Relaxed structures: R-3m KLaO2(0001) on I-42d CuGaS2(101)

8 cells of KLaO2(0001) on 3 of CuGaS2(101), with [1-100] along [11-1]; the film is strained by +0.4% and −2.2% in the plane and +0.7% along its normal. The learned potential PET-MAD placed the film on the substrate, for up to three pairs of terminations. DFT then relaxed up to 6 Å on each side of the interface, with the rest of the substrate held and the rest of the film rigid, and the same atoms of each slab alone.

The interface (30 Cu, 30 Ga, 24 K, 24 La, 48 O and 60 S atoms), relaxed in r2SCAN+rVV10:
216
Lattice="-2.6528 5.8653 0 -13.2638 -5.8653 0 0 0 57.6" pbc="T T F"
S -12.258 1.563 7.22
S -6.952 1.563 7.22
S -1.647 1.563 7.22
Cu -13.337 -5.598 7.774
Cu -10.684 0.267 7.774
Cu -5.378 0.267 7.774
Cu -13.569 -3.011 8.426
Cu -8.263 -3.011 8.426
Cu -5.611 2.854 8.426
S -14.495 -0.915 8.726
S -9.19 -0.915 8.726
S -3.884 -0.915 8.726
Ga -13.179 0.956 9.177
Ga -7.873 0.956 9.177
Ga -2.568 0.956 9.177
S -11.903 -3.18 9.883
S -9.251 2.685 9.883
S -3.945 2.685 9.883
Ga -10.619 -1.379 10.472
Ga -5.313 -1.379 10.472
Ga -2.66 4.486 10.472
S -11.946 0.38 11.056
S -6.64 0.38 11.056
S -1.335 0.38 11.056
Cu -13.263 -3.727 11.634
Cu -10.61 2.138 11.634
Cu -5.305 2.138 11.634
S -14.588 -1.967 12.233
S -9.282 -1.967 12.233
S -6.629 3.899 12.233
Cu -13.264 -0.2 12.825
Cu -7.958 -0.2 12.825
Cu -2.653 -0.2 12.825
S -11.937 -4.301 13.414
S -9.285 1.565 13.414
S -3.979 1.565 13.414
Ga -10.611 -2.533 14.008
Ga -7.958 3.332 14.008
Ga -2.653 3.332 14.008
S -11.94 -0.767 14.599
S -6.634 -0.767 14.599
S -3.982 5.098 14.599
Ga -13.264 -4.866 15.191
Ga -10.611 0.999 15.191
Ga -5.306 0.999 15.191
S -9.285 -3.099 15.784
S -6.632 2.767 15.784
S -1.326 2.767 15.784
Cu -13.264 -1.333 16.373
Cu -7.958 -1.333 16.373
Cu -5.306 4.532 16.373
S -14.588 0.433 16.965
S -9.282 0.433 16.965
S -3.977 0.433 16.965
Cu -10.611 -3.666 17.556
Cu -7.958 2.199 17.556
Cu -2.653 2.199 17.556
S -11.937 -1.901 18.146
S -6.632 -1.901 18.146
S -3.979 3.964 18.146
Ga -10.611 -0.134 18.739
Ga -5.306 -0.134 18.739
Ga -2.653 5.732 18.739
S -11.94 1.633 19.331
S -6.634 1.633 19.331
S -1.329 1.633 19.331
Ga -13.264 -2.466 19.922
Ga -7.958 -2.466 19.922
Ga -5.306 3.399 19.922
S -14.59 -0.699 20.516
S -9.285 -0.699 20.516
S -3.979 -0.699 20.516
Cu -13.264 1.066 21.105
Cu -7.958 1.066 21.105
Cu -2.653 1.066 21.105
S -11.935 -3.033 21.697
S -9.282 2.832 21.697
S -3.977 2.832 21.697
Cu -10.611 -1.267 22.288
Cu -5.306 -1.267 22.288
Cu -2.653 4.599 22.288
S -11.937 0.499 22.878
S -6.632 0.499 22.878
S -1.326 0.499 22.878
Ga -13.264 -3.599 23.471
Ga -10.611 2.266 23.471
Ga -5.306 2.266 23.471
S -14.593 -1.833 24.063
S -9.287 -1.833 24.063
S -6.634 4.032 24.063
Ga -7.942 -0.082 24.648
Ga -13.238 -0.079 24.665
Ga -2.63 -0.079 24.65
S -11.91 -4.168 25.235
S -9.274 1.679 25.228
S -3.953 1.689 25.231
Cu -10.623 -2.386 25.93
Cu -7.986 3.461 25.895
Cu -2.656 3.471 25.865
S -6.643 -0.606 26.442
S -3.939 5.283 26.425
S -11.929 -0.574 26.474
Cu -13.092 -4.732 27.12
Cu -5.163 1.047 27.067
Cu -10.439 1.14 27.13
S -14.472 -2.961 27.527
S -6.488 2.85 27.494
S -9.155 -2.962 27.582
Ga -2.649 -1.159 28.182
Ga -13.246 -1.116 28.31
Ga -7.948 -1.105 28.303
Ga -8.475 2.53 28.51
Ga -11.123 -3.319 28.619
Ga -3.034 2.428 28.701
S -4.012 0.463 28.949
S -14.636 0.504 29.025
S -9.324 0.514 29.031
S -6.5 -1.738 29.881
S -3.999 4.007 29.863
S -11.956 -1.806 29.993
K -12.75 0.774 32.309
K -9.461 2.161 32.344
K -6.185 3.788 32.298
K -2.76 5.321 32.35
O -8.909 -3.323 33.939
O -5.599 -1.845 33.948
O -2.279 -0.34 33.93
O -12.204 -4.746 33.959
O -11.988 -0.874 34.13
O -5.372 2.055 34.11
O -2.028 3.535 34.12
O -8.672 0.564 34.154
La -11.07 -2.896 35.046
La -7.755 -1.442 35.044
La -4.446 0.04 35.047
La -1.13 1.514 35.064
La -14.048 -0.716 35.345
La -7.415 2.211 35.333
La -4.106 3.688 35.291
La -10.734 0.739 35.353
O -13.138 -2.729 36.38
O -9.82 -1.274 36.383
O -6.498 0.197 36.372
O -3.195 1.679 36.36
O -12.864 1.055 36.487
O -9.545 2.518 36.481
O -6.225 3.996 36.462
O -2.924 5.457 36.465
K -12.284 -4.62 38.297
K -8.968 -3.153 38.297
K -5.652 -1.687 38.297
K -11.953 -0.954 38.297
K -2.337 -0.22 38.297
K -8.637 0.513 38.297
K -5.321 1.979 38.297
K -2.005 3.445 38.297
O -11.068 -2.914 40.186
O -7.752 -1.448 40.186
O -14.053 -0.715 40.186
O -4.436 0.019 40.186
O -10.737 0.752 40.186
O -1.12 1.485 40.186
O -7.421 2.218 40.186
O -4.105 3.684 40.186
La -13.169 -2.665 41.401
La -9.853 -1.198 41.401
La -6.537 0.268 41.401
La -12.837 1.001 41.401
La -3.221 1.734 41.401
La -9.521 2.467 41.401
La -6.205 3.934 41.401
La -2.889 5.4 41.401
O -12.285 -4.615 42.615
O -8.969 -3.148 42.615
O -5.653 -1.682 42.615
O -11.954 -0.949 42.615
O -2.337 -0.216 42.615
O -8.638 0.517 42.615
O -5.322 1.984 42.615
O -2.006 3.45 42.615
K -11.069 -2.909 44.504
K -7.753 -1.442 44.504
K -14.053 -0.709 44.504
K -4.437 0.024 44.504
K -10.737 0.757 44.504
K -1.121 1.49 44.504
K -7.421 2.223 44.504
K -4.105 3.69 44.504
O -12.816 0.95 46.332
O -9.5 2.417 46.332
O -6.184 3.883 46.332
O -2.868 5.349 46.332
O -13.196 -2.607 46.411
O -9.88 -1.141 46.411
O -6.564 0.326 46.411
O -3.248 1.792 46.411
La -12.291 -4.606 47.477
La -8.975 -3.139 47.477
La -5.659 -1.673 47.477
La -2.343 -0.207 47.477
La -11.949 -0.965 47.732
La -8.633 0.502 47.732
La -5.317 1.968 47.732
La -2.001 3.434 47.732
O -11.039 -2.963 48.686
O -7.723 -1.496 48.686
O -4.407 -0.03 48.686
O -1.091 1.436 48.686
O -14.107 -0.585 48.871
O -10.791 0.881 48.871
O -7.475 2.347 48.871
O -4.159 3.814 48.871
K -12.915 1.195 50.444
K -9.599 2.661 50.444
K -6.283 4.127 50.444
K -2.967 5.594 50.444

The strained slab of R-3m KLaO2(0001) alone (24 K, 24 La and 48 O atoms), relaxed in r2SCAN+rVV10:
96
Lattice="-2.6528 5.8653 0 -13.2638 -5.8653 0 0 0 32" pbc="T T F"
K -12.754 0.807 6.991
K -9.439 2.274 6.99
K -6.122 3.741 6.989
K -2.805 5.207 6.99
O -12.217 -4.768 8.491
O -8.902 -3.301 8.491
O -5.586 -1.835 8.49
O -2.27 -0.369 8.49
O -11.988 -0.885 8.706
O -8.673 0.581 8.705
O -5.357 2.047 8.704
O -2.04 3.514 8.705
La -11.075 -2.892 9.654
La -7.759 -1.425 9.654
La -4.443 0.041 9.654
La -1.127 1.507 9.654
La -14.048 -0.719 9.938
La -10.732 0.747 9.937
La -7.416 2.214 9.936
La -4.101 3.68 9.936
O -13.135 -2.729 10.963
O -9.819 -1.263 10.963
O -6.503 0.204 10.962
O -3.187 1.67 10.962
O -12.865 1.073 11.056
O -9.549 2.54 11.055
O -6.234 4.006 11.055
O -2.918 5.472 11.055
K -12.283 -4.614 12.898
K -8.967 -3.148 12.898
K -5.651 -1.681 12.898
K -11.951 -0.948 12.898
K -2.335 -0.215 12.898
K -8.636 0.518 12.898
K -5.32 1.984 12.898
K -2.004 3.451 12.898
O -11.067 -2.909 14.787
O -7.751 -1.442 14.787
O -14.051 -0.709 14.787
O -4.435 0.024 14.787
O -10.735 0.757 14.787
O -1.119 1.49 14.787
O -7.419 2.223 14.787
O -4.103 3.69 14.787
La -13.167 -2.659 16.002
La -9.851 -1.193 16.002
La -6.535 0.273 16.002
La -12.836 1.006 16.002
La -3.219 1.74 16.002
La -9.52 2.473 16.002
La -6.204 3.939 16.002
La -2.888 5.405 16.002
O -12.284 -4.609 17.216
O -8.968 -3.143 17.216
O -5.652 -1.677 17.216
O -11.952 -0.943 17.216
O -2.336 -0.21 17.216
O -8.636 0.523 17.216
O -5.32 1.989 17.216
O -2.004 3.455 17.216
K -11.067 -2.903 19.105
K -7.751 -1.437 19.105
K -14.052 -0.704 19.105
K -4.435 0.029 19.105
K -10.736 0.762 19.105
K -1.119 1.496 19.105
K -7.42 2.229 19.105
K -4.104 3.695 19.105
O -12.814 0.956 20.933
O -9.498 2.422 20.933
O -6.183 3.888 20.933
O -2.867 5.355 20.933
O -13.195 -2.602 21.012
O -9.879 -1.135 21.012
O -6.563 0.331 21.012
O -3.247 1.797 21.012
La -12.29 -4.601 22.078
La -8.974 -3.134 22.078
La -5.658 -1.668 22.078
La -2.342 -0.201 22.078
La -11.947 -0.959 22.333
La -8.631 0.507 22.333
La -5.315 1.973 22.333
La -1.999 3.44 22.333
O -11.038 -2.957 23.287
O -7.722 -1.491 23.287
O -4.406 -0.025 23.287
O -1.09 1.442 23.287
O -14.105 -0.58 23.472
O -10.79 0.886 23.472
O -7.473 2.353 23.472
O -4.158 3.819 23.472
K -12.914 1.2 25.045
K -9.598 2.666 25.045
K -6.282 4.133 25.045
K -2.966 5.599 25.045

The interface (30 Cu, 30 Ga, 24 K, 24 La, 48 O and 60 S atoms), relaxed in r2SCAN+rVV10:
216
Lattice="-2.6528 5.8653 0 -13.2638 -5.8653 0 0 0 57.6" pbc="T T F"
S -14.59 -0.834 7.165
S -9.284 -0.834 7.165
S -3.979 -0.834 7.165
S -11.998 -3.13 8.152
S -9.345 2.735 8.152
S -4.04 2.735 8.152
Ga -13.644 0.771 8.29
Ga -8.339 0.771 8.29
Ga -3.034 0.771 8.29
Ga -10.619 -1.472 8.844
Ga -5.313 -1.472 8.844
Ga -2.661 4.394 8.844
S -11.863 0.371 9.573
S -6.557 0.371 9.573
S -1.252 0.371 9.573
Cu -13.165 -3.69 10.033
Cu -10.512 2.175 10.033
Cu -5.207 2.175 10.033
S -14.603 -1.992 10.674
S -9.297 -1.992 10.674
S -6.644 3.873 10.674
Cu -13.297 -0.219 11.255
Cu -7.991 -0.219 11.255
Cu -2.686 -0.22 11.255
S -11.937 -4.296 11.867
S -9.284 1.569 11.867
S -3.979 1.569 11.867
Ga -10.611 -2.533 12.456
Ga -7.958 3.332 12.456
Ga -2.653 3.332 12.456
S -11.94 -0.767 13.048
S -6.634 -0.767 13.048
S -3.982 5.098 13.048
Ga -13.264 -4.866 13.639
Ga -10.611 0.999 13.639
Ga -5.306 0.999 13.639
S -9.285 -3.099 14.233
S -6.632 2.767 14.233
S -1.326 2.767 14.233
Cu -13.264 -1.333 14.822
Cu -7.958 -1.333 14.822
Cu -5.306 4.532 14.822
S -14.588 0.433 15.414
S -9.282 0.433 15.414
S -3.977 0.433 15.414
Cu -10.611 -3.666 16.005
Cu -7.958 2.199 16.005
Cu -2.653 2.199 16.005
S -11.937 -1.901 16.595
S -6.632 -1.901 16.595
S -3.979 3.964 16.595
Ga -10.611 -0.134 17.188
Ga -5.306 -0.134 17.188
Ga -2.653 5.732 17.188
S -11.94 1.633 17.78
S -6.634 1.633 17.78
S -1.329 1.633 17.78
Ga -13.264 -2.466 18.371
Ga -7.958 -2.466 18.371
Ga -5.306 3.399 18.371
S -14.59 -0.699 18.965
S -9.285 -0.699 18.965
S -3.979 -0.699 18.965
Cu -13.264 1.066 19.554
Cu -7.958 1.066 19.554
Cu -2.653 1.066 19.554
S -11.935 -3.033 20.146
S -9.282 2.832 20.146
S -3.977 2.832 20.146
Cu -10.611 -1.267 20.737
Cu -5.306 -1.267 20.737
Cu -2.653 4.599 20.737
S -11.937 0.499 21.326
S -6.632 0.499 21.326
S -1.326 0.499 21.326
Ga -13.264 -3.599 21.92
Ga -10.611 2.266 21.92
Ga -5.306 2.266 21.92
S -14.593 -1.833 22.512
S -9.287 -1.833 22.512
S -6.634 4.032 22.512
Ga -13.264 -0.067 23.103
Ga -7.958 -0.067 23.103
Ga -2.653 -0.067 23.103
S -11.937 -4.165 23.697
S -9.285 1.701 23.697
S -3.979 1.701 23.697
Cu -10.611 -2.4 24.286
Cu -7.958 3.466 24.286
Cu -2.653 3.466 24.286
S -11.929 -0.627 24.881
S -6.607 -0.621 24.872
S -3.978 5.232 24.881
Cu -13.278 -4.725 25.457
Cu -10.591 1.127 25.483
Cu -5.286 1.143 25.488
S -9.274 -2.968 26.035
S -6.628 2.899 26.065
S -1.344 2.894 26.064
Ga -13.282 -1.208 26.623
Ga -7.937 -1.208 26.625
Ga -5.307 4.662 26.649
S -14.599 0.58 27.224
S -9.219 0.596 27.232
S -3.951 0.598 27.265
Ga -10.569 -3.543 27.84
Ga -7.828 2.312 27.946
Ga -2.559 2.325 27.943
S -11.863 -1.703 28.393
S -6.522 -1.699 28.41
S -3.9 4.174 28.442
Cu -10.876 0.341 28.643
Cu -5.588 0.39 28.733
Cu -0.31 0.413 28.712
Cu -8.044 -2.904 29.274
Cu -5.349 2.963 29.441
Cu -13.322 -2.831 29.454
S -9.625 -4.221 29.77
S -6.95 1.675 29.936
S -1.642 1.725 29.924
K -11.645 -4.787 32.388
K -5.049 -1.853 32.383
K -1.701 -0.445 32.38
K -8.315 -3.311 32.495
O -13.767 -4.511 33.954
O -10.454 -3.034 33.994
O -7.133 -1.56 33.996
O -3.824 -0.11 33.95
O -13.533 -0.619 34.16
O -10.216 0.843 34.206
O -6.915 2.32 34.16
O -3.587 3.771 34.155
La -12.625 -2.635 35.097
La -9.309 -1.163 35.13
La -5.99 0.307 35.097
La -2.673 1.763 35.079
La -15.599 -0.459 35.372
La -12.287 1.006 35.397
La -8.958 2.48 35.405
La -5.65 3.943 35.373
O -14.688 -2.47 36.405
O -11.377 -1.006 36.43
O -8.044 0.47 36.432
O -4.734 1.935 36.406
O -11.767 -4.546 36.516
O -8.443 -3.076 36.529
O -5.12 -1.602 36.519
O -1.811 -0.143 36.503
K -13.832 -4.354 38.349
K -10.517 -2.888 38.349
K -7.201 -1.422 38.349
K -13.501 -0.689 38.349
K -3.885 0.045 38.349
K -10.185 0.778 38.349
K -6.869 2.244 38.349
K -3.553 3.71 38.349
O -12.616 -2.649 40.237
O -9.3 -1.183 40.237
O -15.601 -0.45 40.237
O -5.984 0.284 40.237
O -12.285 1.017 40.237
O -2.668 1.75 40.237
O -8.969 2.483 40.237
O -5.653 3.95 40.237
La -11.732 -4.599 41.452
La -8.416 -3.133 41.452
La -14.717 -2.4 41.452
La -5.1 -1.667 41.452
La -11.401 -0.933 41.452
La -1.784 -0.2 41.452
La -8.085 0.533 41.452
La -4.769 1.999 41.452
O -13.833 -4.35 42.666
O -10.517 -2.883 42.666
O -7.201 -1.417 42.666
O -13.502 -0.684 42.666
O -3.885 0.049 42.666
O -10.186 0.783 42.666
O -6.87 2.249 42.666
O -3.554 3.715 42.666
K -12.617 -2.644 44.555
K -9.301 -1.177 44.555
K -15.601 -0.444 44.555
K -5.985 0.289 44.555
K -12.285 1.022 44.555
K -2.669 1.755 44.555
K -8.969 2.489 44.555
K -5.653 3.955 44.555
O -11.711 -4.65 46.383
O -8.395 -3.183 46.383
O -5.079 -1.717 46.383
O -1.763 -0.251 46.383
O -14.744 -2.342 46.462
O -11.428 -0.876 46.462
O -8.112 0.591 46.462
O -4.796 2.057 46.462
La -13.839 -4.341 47.528
La -10.523 -2.874 47.528
La -7.207 -1.408 47.528
La -3.891 0.058 47.528
La -13.497 -0.699 47.783
La -10.181 0.767 47.783
La -6.865 2.233 47.783
La -3.549 3.7 47.783
O -12.588 -2.698 48.737
O -9.271 -1.231 48.737
O -5.956 0.235 48.737
O -2.64 1.701 48.737
O -15.655 -0.32 48.922
O -12.339 1.146 48.922
O -9.023 2.613 48.922
O -5.707 4.079 48.922
K -11.81 -4.405 50.495
K -8.495 -2.939 50.495
K -5.179 -1.473 50.495
K -1.863 -0.007 50.495
